Relaxed crystal structures

CaLaGa3OS6 (P21), relaxed in r2SCAN:
{"group": "P2_1", "cell": {"a": 6.06, "b": 9.333, "c": 9.327, "beta": 90.12}, "sites": [["Ca", "2a", 0.0116, 0, 0.4059], ["La", "2a", 0.0132, 0.3042, 0.1006], ["Ga", "2a", 0.4294, 0.0272, 0.1233], ["Ga", "2a", 0.4308, 0.2806, 0.3766], ["Ga", "2a", 0.5006, 0.1552, 0.7444], ["O", "2a", 0.2832, 0.1604, 0.2422], ["S", "2a", 0.2063, 0.7865, 0.6166], ["S", "2a", 0.2071, 0.5174, 0.8854], ["S", "2a", 0.2496, 0.2192, 0.5793], ["S", "2a", 0.2503, 0.4878, 0.3197], ["S", "2a", 0.2539, 0.0851, 0.9142], ["S", "2a", 0.2518, 0.823, 0.1856]]}

CaLaGa3OS6 (Cmm2), relaxed in r2SCAN:
{"group": "Cmm2", "cell": {"a": 13.18, "b": 13.204, "c": 6.051}, "sites": [["La", "4e", 0, 0.1555, 0.512], ["Ca", "4d", 0.3541, 0, 0.4832], ["Ga", "4c", 0.25, 0.25, -0.001], ["Ga", "4d", 0.128, 0, 0.9278], ["Ga", "4e", 0, 0.3749, 0.07], ["O", "2a", 0, 0, 0.7774], ["O", "2b", 0, 0.5, 0.2176], ["S", "4d", 0.1344, 0, 0.2921], ["S", "4e", 0, 0.365, 0.7069], ["S", "8f", 0.201, 0.1323, 0.7496], ["S", "8f", 0.1332, 0.3008, 0.248]]}
